Relaxed point defects in Mg4SSe3 (P-6m2)

Each is one defect in a periodic cell, named by the atoms that it adds and removes. Nearby atoms may have rearranged, and its site needn't be the most stable one. Unless it was free, the lattice is the bulk crystal's, which may come from another functional.

One S vacancy (Mg28S6Se21, charge +2), relaxed in r2SCAN+rVV10:
55
Lattice="-7.5676 -6.5537 0 -9.4595 3.2769 0 0 0 -12.6745" pbc="T T T"
Mg -13.281 -3.279 -11.139
Mg -11.353 0.004 -11.125
Mg -7.548 -0.023 -11.137
Mg -3.773 0.034 -11.138
Mg -9.709 -3.137 -11.039
Mg -5.438 -3.132 -11.041
Mg -9.457 3.001 -11.038
Se -9.426 -5.434 -9.654
Se -15.192 -2.165 -9.657
Se -7.566 -2.237 -9.662
Se -5.677 1.089 -9.563
Se -11.443 -2.157 -9.486
Se -3.72 -2.129 -9.489
Se -9.444 1.004 -9.488
Mg -7.569 -6.541 -7.931
Mg -13.299 -3.292 -7.932
Mg -9.451 -3.28 -7.93
Mg -5.685 -3.279 -7.931
Mg -11.352 0.003 -7.886
Mg -7.524 -0.036 -7.932
Mg -3.77 0.056 -7.933
Se -11.341 -4.359 -6.341
Se -7.564 -4.364 -6.34
Se -13.278 -1.099 -6.34
Se -9.429 -1.11 -6.339
Se -5.67 -1.097 -6.339
Se -1.877 -1.052 -6.34
Se -7.575 2.197 -6.339
Mg -9.451 -3.283 -4.75
Mg -11.353 0.002 -4.794
Mg -7.569 -6.542 -4.748
Mg -13.297 -3.293 -4.748
Mg -5.685 -3.282 -4.748
Mg -7.523 -0.038 -4.748
Mg -3.769 0.055 -4.746
Se -11.439 -2.158 -3.194
Se -3.721 -2.133 -3.191
Se -9.442 1 -3.191
Se -5.679 1.087 -3.114
Se -9.428 -5.435 -3.026
Se -15.19 -2.168 -3.022
Se -7.568 -2.239 -3.017
Mg -9.707 -3.14 -1.64
Mg -5.439 -3.134 -1.638
Mg -11.353 0.001 -1.554
Mg -9.458 2.998 -1.641
Mg -13.279 -3.282 -1.541
Mg -7.548 -0.028 -1.54
Mg -3.774 0.029 -1.54
S -11.335 -4.33 -0.002
S -13.281 -1.054 -0.002
S -9.475 -1.135 -0.003
S -5.649 -1.124 -0.002
S -1.841 -1.07 0
S -7.601 2.184 -0.002

One S vacancy (Mg28S6Se21, charge -2, atomic moments summing to 0.6 μB), relaxed in r2SCAN+rVV10:
55
Lattice="-7.5676 -6.5537 0 -9.4595 3.2769 0 0 0 -12.6745" pbc="T T T"
S -11.429 -4.395 -12.663
S -2.011 -1.148 -12.609
S -7.501 2.126 -12.607
Mg -9.265 -3.606 -11.377
Mg -5.783 -3.522 -11.35
Mg -13.24 -3.364 -11.156
Mg -11.378 -0.058 -11.182
Mg -3.82 -0.102 -11.153
Mg -7.543 -0.04 -11.189
Mg -9.475 3.118 -11.225
Se -7.571 -2.295 -9.65
Se -11.35 -2.268 -9.58
Se -3.829 -2.289 -9.552
Se -9.491 -5.567 -9.515
Se -15.126 -2.276 -9.518
Se -9.467 1.016 -9.544
Se -5.681 1.006 -9.508
Mg -13.228 -3.31 -7.952
Mg -9.471 -3.342 -8.025
Mg -5.696 -3.343 -7.993
Mg -11.383 -0.07 -7.985
Mg -7.567 -0.059 -7.963
Mg -3.79 -0.086 -7.941
Mg -9.459 3.216 -7.935
Se -9.463 -1.147 -6.413
Se -5.677 -1.123 -6.356
Se -11.356 -4.384 -6.338
Se -7.572 -4.404 -6.344
Se -13.239 -1.115 -6.328
Se -1.886 -1.113 -6.336
Se -7.567 2.162 -6.335
Mg -11.295 -0.001 -4.75
Mg -13.279 -3.281 -4.72
Mg -9.467 -3.285 -4.731
Mg -5.68 -3.288 -4.728
Mg -7.6 -0.003 -4.745
Mg -3.763 0.038 -4.722
Mg -0.007 0.001 -4.576
Se -11.396 -2.145 -3.154
Se -7.568 -2.129 -3.181
Se -3.749 -2.135 -3.166
Se -9.457 1.067 -3.194
Se -9.459 -5.403 -3.101
Se -15.151 -2.138 -3.088
Se -5.677 1.108 -3.142
Mg -13.312 -3.283 -1.488
Mg -9.58 -3.066 -1.533
Mg -5.526 -3.085 -1.539
Mg -11.287 0.125 -1.514
Mg -7.601 0.092 -1.529
Mg -3.734 0.056 -1.488
Mg -7.547 -5.065 -0.9
S -13.146 -1.129 -0.017
S -9.453 -0.99 -0.025
S -5.652 -1.05 -0.02

One S vacancy (Mg28S6Se21, charge -1, atomic moments summing to 0.3 μB), relaxed in r2SCAN+rVV10:
55
Lattice="-7.5676 -6.5537 0 -9.4595 3.2769 0 0 0 -12.6745" pbc="T T T"
S -11.305 -4.411 -12.67
S -5.68 -1.12 -12.672
S -1.952 -1.114 -12.658
S -7.471 2.136 -12.63
Mg -8.988 -3.75 -11.467
Mg -5.606 -3.354 -11.159
Mg -11.353 -0.072 -11.172
Mg -3.775 -0.054 -11.156
Mg -7.562 -0.048 -11.182
Mg -13.194 -3.345 -11.143
Mg -9.398 3.133 -11.122
Se -7.563 -2.286 -9.648
Se -11.362 -2.23 -9.553
Se -9.463 -5.54 -9.514
Se -15.115 -2.242 -9.509
Se -3.786 -2.236 -9.537
Se -9.454 1.025 -9.533
Se -5.673 1.028 -9.53
Mg -9.48 -3.313 -8.042
Mg -5.689 -3.318 -7.953
Mg -11.378 -0.067 -7.96
Mg -7.56 -0.028 -7.956
Mg -13.221 -3.275 -7.945
Mg -3.79 -0.032 -7.931
Mg -9.465 3.245 -7.917
Se -9.468 -1.117 -6.401
Se -5.685 -1.102 -6.359
Se -11.363 -4.367 -6.329
Se -7.581 -4.374 -6.342
Se -13.255 -1.088 -6.3
Se -1.898 -1.108 -6.328
Se -7.573 2.197 -6.326
Mg -9.48 -3.26 -4.763
Mg -7.624 0.041 -4.752
Mg -13.27 -3.269 -4.717
Mg -5.7 -3.273 -4.732
Mg -11.327 0.018 -4.73
Mg -3.8 0.015 -4.731
Mg -7.6 -6.534 -4.636
Se -7.586 -2.099 -3.218
Se -9.487 1.122 -3.175
Se -9.492 -5.407 -3.12
Se -11.4 -2.152 -3.128
Se -3.806 -2.144 -3.137
Se -5.695 1.115 -3.126
Se -15.209 -2.135 -3.044
Mg -9.475 -3.093 -1.587
Mg -5.716 -3.142 -1.558
Mg -13.282 -3.278 -1.5
Mg -3.783 0.024 -1.503
Mg -11.329 0.108 -1.531
Mg -7.649 0.094 -1.54
Mg -7.689 -5.724 -1.123
S -13.285 -1.104 -0.017
S -9.474 -1.025 -0.035

One S vacancy (Mg28S6Se21, charge -3, atomic moments summing to 0.3 μB), loosely relaxed in r2SCAN+rVV10:
55
Lattice="-7.5676 -6.5537 0 -9.4595 3.2769 0 0 0 -12.6745" pbc="T T T"
S -11.332 -4.394 -12.635
S -13.08 -1.198 -12.645
S -2.055 -1.208 -12.587
S -7.474 2.186 -12.621
Mg -8.921 -3.995 -11.485
Mg -5.739 -3.642 -11.39
Mg -11.355 -0.11 -11.172
Mg -7.549 -0.039 -11.215
Mg -9.502 3.126 -11.243
Mg -13.172 -3.361 -11.149
Mg -3.822 -0.096 -11.147
Se -7.582 -2.336 -9.7
Se -3.853 -2.303 -9.561
Se -9.474 1.019 -9.551
Se -15.11 -2.298 -9.471
Se -11.383 -2.255 -9.507
Se -5.699 1.008 -9.509
Se -9.549 -5.607 -9.42
Mg -9.488 -3.335 -8.057
Mg -5.719 -3.351 -8.018
Mg -11.418 -0.066 -7.977
Mg -7.589 -0.077 -7.992
Mg -13.231 -3.299 -7.93
Mg -3.834 -0.105 -7.921
Mg -9.48 3.217 -7.936
Se -7.589 -4.395 -6.354
Se -9.489 -1.129 -6.427
Se -5.698 -1.123 -6.373
Se -11.38 -4.377 -6.309
Se -13.264 -1.093 -6.291
Se -1.908 -1.125 -6.318
Se -7.591 2.172 -6.347
Mg -7.638 0.069 -4.782
Mg -13.282 -3.263 -4.704
Mg -9.486 -3.282 -4.746
Mg -5.702 -3.278 -4.723
Mg -11.334 0.005 -4.719
Mg -3.769 0.028 -4.698
Mg -7.58 -6.526 -4.577
Se -7.599 -2.031 -3.303
Se -9.492 1.106 -3.193
Se -9.462 -5.396 -3.117
Se -11.359 -2.151 -3.127
Se -15.149 -2.131 -3.107
Se -3.811 -2.134 -3.115
Se -5.68 1.136 -3.146
Mg -13.243 -3.266 -1.475
Mg -9.402 -3.043 -1.517
Mg -5.803 -2.933 -1.534
Mg -11.324 0.104 -1.492
Mg -3.712 0.076 -1.461
Mg -7.622 0.183 -1.536
Mg -7.403 -5.146 -0.912
S -9.421 -0.935 -0.068
S -5.662 -0.93 -0.041

One Se vacancy (Mg28S7Se20, charge -2), relaxed in r2SCAN+rVV10:
55
Lattice="-7.5676 -6.5537 0 -9.4595 3.2769 0 0 0 -12.6745" pbc="T T T"
Mg -13.17 -3.271 -11.165
Mg -9.472 -3.265 -11.159
Mg -5.665 -3.274 -11.155
Mg -3.819 -0.064 -11.161
Mg -7.608 0.069 -11.167
Mg -9.466 3.265 -11.154
Mg -11.352 0.001 -11.136
Se -9.525 -5.504 -9.687
Se -15.07 -2.225 -9.687
Se -7.58 -2.097 -9.71
Se -11.317 -2.195 -9.518
Se -3.819 -2.215 -9.517
Se -9.479 1.133 -9.514
Se -5.677 1.092 -9.544
Mg -7.59 0.025 -7.953
Mg -7.56 -6.165 -7.914
Mg -9.123 -3.461 -7.927
Mg -5.999 -3.445 -7.922
Mg -13.195 -3.268 -7.946
Mg -11.356 0.011 -7.939
Mg -3.793 -0.036 -7.947
Se -11.241 -4.412 -6.343
Se -9.424 -1.16 -6.346
Se -5.745 -1.175 -6.346
Se -13.328 -1.078 -6.343
Se -1.847 -1.017 -6.343
Se -7.56 2.281 -6.349
Mg -7.554 -6.177 -4.759
Mg -9.131 -3.479 -4.772
Mg -5.991 -3.466 -4.764
Mg -13.194 -3.275 -4.742
Mg -11.351 0.002 -4.749
Mg -7.59 0.02 -4.743
Mg -3.796 -0.041 -4.738
Se -11.304 -2.207 -3.177
Se -3.815 -2.228 -3.166
Se -9.475 1.124 -3.174
Se -5.684 1.082 -3.145
Se -9.526 -5.517 -2.995
Se -15.057 -2.237 -2.992
Se -7.573 -2.115 -2.996
Mg -13.16 -3.282 -1.525
Mg -9.462 -3.275 -1.533
Mg -5.664 -3.283 -1.53
Mg -3.82 -0.072 -1.524
Mg -11.347 -0.006 -1.55
Mg -7.609 0.055 -1.525
Mg -9.463 3.256 -1.528
S -7.563 -4.371 -0.007
S -11.368 -4.348 -0.004
S -13.212 -1.074 -0.002
S -9.493 -1.08 -0.013
S -5.638 -1.086 -0.008
S -1.885 -1.127 -0.001
S -7.579 2.15 -0.006

One Se vacancy (Mg28S7Se20, charge -3, atomic moments summing to 0.3 μB), relaxed in r2SCAN+rVV10:
55
Lattice="-7.5676 -6.5537 0 -9.4595 3.2769 0 0 0 -12.6745" pbc="T T T"
Mg -13.169 -3.254 -11.159
Mg -3.803 -0.057 -11.157
Mg -7.615 0.083 -11.164
Mg -9.472 -3.254 -11.146
Mg -5.663 -3.263 -11.146
Mg -11.35 0.009 -11.123
Mg -0.008 -0.001 -11.136
Se -9.514 -5.486 -9.669
Se -15.073 -2.221 -9.687
Se -7.575 -2.079 -9.727
Se -5.669 1.09 -9.558
Se -11.318 -2.191 -9.515
Se -3.823 -2.214 -9.527
Se -9.48 1.136 -9.517
Mg -13.194 -3.291 -7.941
Mg -11.39 0.009 -7.922
Mg -7.589 -0.006 -7.94
Mg -3.788 -0.039 -7.938
Mg -7.539 -6.184 -7.822
Mg -6.085 -3.478 -7.847
Mg -9.06 -3.441 -7.85
Se -11.212 -4.416 -6.34
Se -5.712 -1.158 -6.35
Se -13.382 -1.129 -6.342
Se -9.484 -1.083 -6.342
Se -1.897 -1.088 -6.344
Se -7.474 2.147 -6.346
Mg -7.531 -6.203 -4.86
Mg -9.047 -3.457 -4.857
Mg -6.079 -3.493 -4.832
Mg -11.385 0.001 -4.762
Mg -3.789 -0.045 -4.751
Mg -13.19 -3.298 -4.748
Mg -7.587 -0.012 -4.748
Se -11.31 -2.202 -3.176
Se -3.821 -2.224 -3.16
Se -9.478 1.125 -3.168
Se -5.673 1.084 -3.132
Se -9.51 -5.498 -3.021
Se -15.064 -2.234 -3.001
Se -7.571 -2.092 -2.962
Mg -11.349 -0.001 -1.561
Mg -13.162 -3.262 -1.532
Mg -9.466 -3.265 -1.549
Mg -5.662 -3.275 -1.54
Mg -3.799 -0.064 -1.535
Mg -7.614 0.073 -1.522
Mg -9.465 3.265 -1.548
S -7.565 -4.362 -0.01
S -11.366 -4.33 -0.005
S -13.205 -1.058 0
S -9.512 -1.068 -0.009
S -5.623 -1.072 -0.011
S -1.877 -1.122 -0.001
S -7.584 2.161 -0.006

One interstitial S atom (Mg28S8Se21, charge -2), loosely relaxed in r2SCAN+rVV10:
57
Lattice="-7.5676 -6.5537 0 -9.4595 3.2769 0 0 0 -12.6745" pbc="T T T"
S -11.503 -4.377 -12.642
S -5.588 -1.251 -12.635
S -1.804 -0.946 -12.644
S -15.182 -2.147 -12.113
Mg -9.558 -3.232 -11.26
Mg -11.297 0.036 -11.259
Mg -7.548 -0.09 -11.244
Mg -3.784 0 -11.181
Mg -13.327 -3.327 -11.07
Mg -7.572 -6.517 -11.004
Mg -5.704 -3.286 -11.001
Se -11.398 -2.186 -9.571
Se -3.765 -2.207 -9.559
Se -9.443 1.098 -9.553
Se -9.472 -5.442 -9.548
Se -7.587 -2.207 -9.541
Se -5.7 1.061 -9.545
Se -15.14 -2.2 -9.063
Mg -9.465 -3.275 -7.967
Mg -11.356 -0.016 -7.97
Mg -7.573 0.01 -7.958
Mg -3.784 -0.008 -7.967
Mg -13.224 -3.293 -7.842
Mg -5.673 -3.268 -7.825
Mg -0.018 -0.01 -7.826
Se -11.34 -4.376 -6.382
Se -9.458 -1.087 -6.41
Se -5.661 -1.086 -6.376
Se -1.895 -1.082 -6.374
Se -7.604 -4.347 -6.257
Se -13.2 -1.066 -6.257
Se -7.562 2.143 -6.254
Mg -7.592 -6.528 -4.66
Mg -13.248 -3.316 -4.683
Mg -9.481 -3.274 -4.738
Mg -5.642 -3.257 -4.66
Mg -11.326 0.041 -4.735
Mg -7.545 -0.026 -4.733
Mg -3.776 0.002 -4.725
Se -11.366 -2.177 -3.258
Se -9.501 -5.476 -3.167
Se -7.566 -2.184 -3.229
Se -3.77 -2.139 -3.16
Se -9.43 1.105 -3.216
Se -5.632 1.063 -3.166
Se -15.133 -2.186 -3.121
Mg -9.744 -3.18 -1.603
Mg -7.483 -0.255 -1.578
Mg -11.145 0.207 -1.592
Mg -3.772 0.008 -1.528
Mg -13.383 -3.241 -1.365
Mg -7.433 -6.375 -1.306
Mg -5.607 -3.472 -1.303
S -8.034 -4.061 -0.294
S -12.765 -0.903 -0.32
S -7.506 1.689 -0.25
S -9.451 -1.061 -0.007

One interstitial S atom (Mg28S8Se21, charge -1, atomic moments summing to 0.6 μB), loosely relaxed in r2SCAN+rVV10:
57
Lattice="-7.5676 -6.5537 0 -9.4595 3.2769 0 0 0 -12.6745" pbc="T T T"
Mg -13.102 -3.343 -11.217
Mg -9.413 -3.269 -11.247
Mg -5.685 -3.118 -11.218
Mg -0.151 -0.097 -11.213
Mg -11.37 -0.041 -11.245
Mg -7.593 0.044 -11.247
Mg -3.785 0.003 -11.189
S -15.154 -2.192 -11.057
Se -9.44 -5.455 -9.582
Se -11.352 -2.201 -9.587
Se -7.556 -2.177 -9.588
Se -3.786 -2.208 -9.586
Se -9.477 1.103 -9.581
Se -5.691 1.105 -9.583
Se -15.128 -2.183 -8.558
Mg -9.407 -3.277 -7.964
Mg -11.38 -0.041 -7.962
Mg -3.78 0 -7.991
Mg -7.588 0.05 -7.964
Mg -13.103 -3.345 -7.854
Mg -5.678 -3.125 -7.855
Mg -0.119 -0.071 -7.852
Se -11.314 -4.389 -6.367
Se -9.459 -1.089 -6.408
Se -1.923 -1.099 -6.367
Se -5.671 -1.048 -6.368
Se -7.644 -4.306 -6.2
Se -13.139 -1.049 -6.196
Se -7.569 2.091 -6.202
Mg -7.573 -6.539 -4.726
Mg -13.252 -3.29 -4.725
Mg -9.474 -3.254 -4.734
Mg -5.655 -3.28 -4.727
Mg -11.321 0.006 -4.733
Mg -7.584 -0.022 -4.735
Mg -3.781 0 -4.744
Se -9.486 -5.49 -3.167
Se -11.336 -2.208 -3.181
Se -7.558 -2.159 -3.182
Se -3.794 -2.151 -3.163
Se -9.496 1.089 -3.177
Se -5.644 1.076 -3.17
Se -15.14 -2.187 -3.141
Mg -13.268 -3.288 -1.552
Mg -5.655 -3.298 -1.552
Mg -9.514 -3.243 -1.607
Mg -7.572 -0.061 -1.606
Mg -11.299 0.025 -1.602
Mg -3.786 0.004 -1.561
Mg -7.558 -6.519 -1.547
S -7.74 -4.238 -0.261
S -13.051 -1.006 -0.252
S -7.575 1.973 -0.261
S -11.361 -4.384 -0.028
S -9.461 -1.087 -0.029
S -5.651 -1.094 -0.031
S -1.906 -1.067 -0.037

One interstitial Se atom (Mg28S7Se22, charge -2), loosely relaxed in r2SCAN+rVV10:
57
Lattice="-7.5676 -6.5537 0 -9.4595 3.2769 0 0 0 -12.6745" pbc="T T T"
S -11.494 -4.383 -12.644
S -5.585 -1.24 -12.641
S -1.816 -0.951 -12.65
Se -15.172 -2.15 -12.065
Mg -9.535 -3.233 -11.269
Mg -7.563 -0.075 -11.251
Mg -11.312 0.012 -11.269
Mg -3.783 0 -11.183
Mg -13.242 -3.38 -11.036
Mg -5.703 -3.188 -10.978
Mg -0.081 -0.021 -10.983
Se -11.386 -2.192 -9.567
Se -3.753 -2.204 -9.555
Se -9.479 -5.435 -9.544
Se -7.595 -2.198 -9.534
Se -5.701 1.047 -9.537
Se -9.45 1.086 -9.545
Se -15.141 -2.202 -8.999
Mg -9.462 -3.275 -7.958
Mg -11.357 -0.023 -7.962
Mg -3.781 -0.009 -7.963
Mg -7.577 0.01 -7.948
Mg -13.227 -3.29 -7.822
Mg -5.674 -3.274 -7.809
Mg -0.015 -0.008 -7.81
Se -11.34 -4.376 -6.384
Se -9.458 -1.087 -6.408
Se -5.659 -1.089 -6.38
Se -1.894 -1.084 -6.375
Se -7.615 -4.34 -6.245
Se -13.189 -1.056 -6.244
Se -7.562 2.129 -6.241
Mg -7.59 -6.519 -4.664
Mg -13.253 -3.314 -4.681
Mg -9.484 -3.273 -4.738
Mg -5.639 -3.261 -4.663
Mg -11.322 0.043 -4.735
Mg -7.54 -0.029 -4.733
Mg -3.778 0.003 -4.73
Se -11.366 -2.182 -3.272
Se -9.506 -5.477 -3.171
Se -7.561 -2.183 -3.242
Se -3.772 -2.131 -3.167
Se -9.428 1.114 -3.228
Se -5.628 1.065 -3.171
Se -15.134 -2.185 -3.132
Mg -9.758 -3.165 -1.613
Mg -7.489 -0.274 -1.59
Mg -11.125 0.218 -1.606
Mg -3.776 0.011 -1.534
Mg -13.384 -3.252 -1.37
Mg -7.469 -6.37 -1.337
Mg -5.592 -3.443 -1.331
S -12.746 -0.896 -0.368
S -8.041 -4.042 -0.334
S -7.513 1.664 -0.284
S -9.455 -1.062 -0.006

One interstitial Se atom (Mg28S7Se22, charge -1, atomic moments summing to 0.6 μB), relaxed in r2SCAN+rVV10:
57
Lattice="-7.5676 -6.5537 0 -9.4595 3.2769 0 0 0 -12.6745" pbc="T T T"
Mg -9.399 -3.268 -11.262
Mg -11.381 -0.063 -11.257
Mg -7.602 0.058 -11.258
Mg -13.021 -3.388 -11.21
Mg -5.698 -3 -11.178
Mg -0.255 -0.158 -11.174
Mg -3.788 0.006 -11.192
Se -15.17 -2.185 -11.107
Se -9.461 -5.44 -9.573
Se -11.334 -2.195 -9.58
Se -7.581 -2.158 -9.573
Se -3.766 -2.2 -9.579
Se -9.482 1.076 -9.569
Se -5.697 1.089 -9.581
Se -15.121 -2.181 -8.528
Mg -9.41 -3.276 -7.951
Mg -11.38 -0.043 -7.95
Mg -3.783 0.001 -7.987
Mg -7.585 0.051 -7.95
Mg -13.084 -3.356 -7.859
Mg -5.681 -3.107 -7.849
Mg -0.134 -0.078 -7.847
Se -11.303 -4.4 -6.366
Se -9.457 -1.087 -6.409
Se -1.937 -1.102 -6.362
Se -5.662 -1.036 -6.364
Se -7.642 -4.309 -6.201
Se -13.146 -1.048 -6.196
Se -7.572 2.095 -6.2
Mg -7.58 -6.538 -4.719
Mg -13.247 -3.296 -4.729
Mg -9.473 -3.253 -4.735
Mg -5.654 -3.274 -4.721
Mg -11.318 0.008 -4.732
Mg -7.58 -0.023 -4.734
Mg -3.778 -0.001 -4.738
Se -9.487 -5.485 -3.17
Se -11.335 -2.215 -3.19
Se -7.556 -2.156 -3.189
Se -3.791 -2.155 -3.165
Se -9.492 1.09 -3.181
Se -5.639 1.075 -3.174
Se -15.135 -2.189 -3.134
Mg -13.263 -3.298 -1.55
Mg -9.524 -3.227 -1.621
Mg -7.57 -0.077 -1.616
Mg -11.283 0.023 -1.614
Mg -3.782 0.003 -1.578
Mg -7.556 -6.512 -1.529
Mg -5.648 -3.303 -1.532
S -7.762 -4.216 -0.294
S -13.024 -1.013 -0.279
S -7.568 1.948 -0.284
S -11.342 -4.403 -0.042
S -9.461 -1.083 -0.024
S -5.643 -1.075 -0.043
S -1.927 -1.077 -0.047

One interstitial Mg atom (Mg29S7Se21, charge +2), loosely relaxed in r2SCAN+rVV10:
57
Lattice="-7.5676 -6.5537 0 -9.4595 3.2769 0 0 0 -12.6745" pbc="T T T"
S -11.305 -4.382 -12.668
S -9.458 -1.09 -12.664
S -5.681 -1.052 -12.671
S -1.92 -1.113 -12.669
Mg -15.132 -2.18 -12.493
Mg -9.453 -3.236 -11.102
Mg -11.322 -0.027 -11.105
Mg -7.607 -0.007 -11.106
Mg -3.785 -0.001 -11.127
Mg -12.967 -3.439 -11.023
Mg -5.684 -2.952 -11.014
Mg -0.28 -0.152 -11.018
Se -15.141 -2.186 -9.791
Se -9.494 -5.444 -9.511
Se -11.333 -2.18 -9.495
Se -7.589 -2.165 -9.492
Se -3.753 -2.173 -9.514
Se -9.47 1.072 -9.499
Se -5.684 1.053 -9.513
Mg -13.23 -3.295 -7.908
Mg -9.468 -3.276 -7.886
Mg -5.665 -3.254 -7.905
Mg -11.346 0.009 -7.887
Mg -7.565 0.001 -7.887
Mg -3.784 0.002 -7.898
Mg -0.021 0.002 -7.907
Se -11.349 -4.369 -6.322
Se -7.538 -4.377 -6.336
Se -13.264 -1.102 -6.337
Se -9.454 -1.087 -6.324
Se -5.668 -1.084 -6.325
Se -1.892 -1.083 -6.324
Se -7.563 2.222 -6.337
Mg -9.467 -3.277 -4.757
Mg -11.348 0.008 -4.757
Mg -7.562 -0.003 -4.757
Mg -7.567 -6.541 -4.728
Mg -13.252 -3.282 -4.727
Mg -5.664 -3.281 -4.728
Mg -3.783 0.001 -4.742
Se -11.336 -2.183 -3.157
Se -7.584 -2.176 -3.156
Se -9.465 1.072 -3.155
Se -9.482 -5.448 -3.142
Se -3.76 -2.178 -3.136
Se -5.682 1.06 -3.139
Se -15.141 -2.188 -2.923
Mg -13.042 -3.398 -1.612
Mg -9.465 -3.237 -1.565
Mg -5.676 -3.041 -1.616
Mg -0.203 -0.115 -1.615
Mg -11.312 -0.018 -1.565
Mg -7.6 -0.024 -1.566
Mg -3.78 0.001 -1.543
S -7.649 -4.293 -0.007
S -13.125 -1.061 -0.009
S -7.572 2.078 -0.013

One interstitial Mg atom (Mg29S7Se21, charge +1, atomic moments summing to 0.4 μB), relaxed in r2SCAN+rVV10:
57
Lattice="-7.5676 -6.5537 0 -9.4595 3.2769 0 0 0 -12.6745" pbc="T T T"
S -11.193 -4.363 -12.669
S -13.255 -1.152 -12.667
S -9.501 -1.008 -12.665
Mg -15.367 -2.333 -12.452
Mg -12.981 -3.463 -11.089
Mg -9.42 -3.18 -11.126
Mg -5.703 -2.996 -11.069
Mg -0.431 -0.234 -11.087
Mg -11.392 -0.063 -11.124
Mg -7.555 -0.002 -11.121
Mg -3.821 0.013 -11.136
Se -15.156 -2.198 -9.714
Se -9.495 -5.43 -9.531
Se -11.343 -2.189 -9.511
Se -3.771 -2.187 -9.518
Se -7.582 -2.139 -9.471
Se -9.466 1.063 -9.528
Se -5.657 1.058 -9.474
Mg -7.557 -6.535 -7.953
Mg -13.254 -3.271 -7.934
Mg -9.462 -3.263 -7.896
Mg -5.667 -3.283 -7.93
Mg -11.344 0.012 -7.905
Mg -7.552 0.002 -7.889
Mg -3.775 0.003 -7.901
Se -11.338 -4.352 -6.325
Se -7.544 -4.373 -6.335
Se -13.253 -1.094 -6.331
Se -9.455 -1.072 -6.322
Se -5.655 -1.095 -6.329
Se -1.869 -1.078 -6.326
Se -7.564 2.214 -6.334
Mg -7.548 0.005 -4.755
Mg -7.551 -6.533 -4.7
Mg -13.26 -3.269 -4.72
Mg -9.457 -3.27 -4.747
Mg -5.669 -3.294 -4.721
Mg -11.34 0.016 -4.741
Mg -3.769 0.002 -4.748
Se -7.572 -2.144 -3.184
Se -5.646 1.064 -3.184
Se -9.472 -5.437 -3.112
Se -11.343 -2.185 -3.144
Se -3.773 -2.192 -3.145
Se -9.455 1.079 -3.113
Se -15.164 -2.207 -2.956
Mg -13.051 -3.409 -1.57
Mg -5.681 -3.081 -1.578
Mg -9.426 -3.176 -1.541
Mg -0.288 -0.156 -1.532
Mg -11.372 -0.043 -1.547
Mg -7.541 -0.019 -1.549
Mg -3.807 0.014 -1.538
S -7.54 -3.897 -0.001
S -2.087 -1.213 -0.009
S -5.626 -1.045 0.001
S -7.134 1.959 -0.007

S in place of one Mg atom (Mg27S8Se21, charge +2), relaxed in r2SCAN+rVV10:
56
Lattice="-7.5676 -6.5537 0 -9.4595 3.2769 0 0 0 -12.6745" pbc="T T T"
S -7.564 -4.369 -12.662
S -13.269 -1.113 -12.652
S -1.886 -1.094 -12.667
S -7.555 2.191 -12.664
S -11.304 -4.383 -12.648
S -9.443 -1.038 -12.647
Mg -13.206 -3.328 -11.192
Mg -9.43 -3.217 -11.191
Mg -5.713 -3.233 -11.192
Mg -3.809 -0.063 -11.202
Mg -11.414 -0.004 -11.193
Mg -7.495 0.002 -11.198
Mg -9.452 3.272 -11.22
Se -11.362 -2.188 -9.576
Se -7.587 -2.163 -9.551
Se -3.806 -2.216 -9.576
Se -5.64 1.083 -9.568
Se -9.406 -5.502 -9.46
Se -9.453 1.142 -9.485
Se -15.186 -2.218 -9.45
Mg -11.357 -0.039 -7.955
Mg -7.535 -0.021 -7.954
Mg -3.819 -0.013 -7.957
Mg -13.208 -3.265 -7.944
Mg -9.489 -3.255 -7.945
Mg -5.665 -3.243 -7.946
S -9.466 3.27 -7.941
Se -1.834 -1.057 -6.452
Se -7.571 -4.425 -6.411
Se -7.618 2.224 -6.432
Se -11.386 -4.361 -6.327
Se -13.214 -1.064 -6.321
Se -9.435 -1.116 -6.342
Se -5.662 -1.09 -6.325
Mg -7.568 -6.55 -4.665
Mg -9.531 -3.279 -4.696
Mg -5.606 -3.272 -4.7
Mg -13.211 -3.216 -4.69
Mg -11.312 -0.059 -4.698
Mg -7.592 -0.06 -4.7
Mg -3.826 0.054 -4.697
Se -7.571 -2.241 -3.159
Se -3.751 -2.163 -3.156
Se -5.72 1.102 -3.153
Se -9.468 -5.472 -3.138
Se -15.14 -2.183 -3.136
Se -11.353 -2.189 -3.069
Se -9.462 1.087 -3.143
Mg -13.253 -3.281 -1.515
Mg -9.447 -3.29 -1.516
Mg -5.661 -3.287 -1.534
Mg -11.352 0.016 -1.518
Mg -7.578 -0.002 -1.536
Mg -3.78 0.008 -1.537
Mg -9.458 3.274 -1.528
S -5.671 -1.093 -0.056
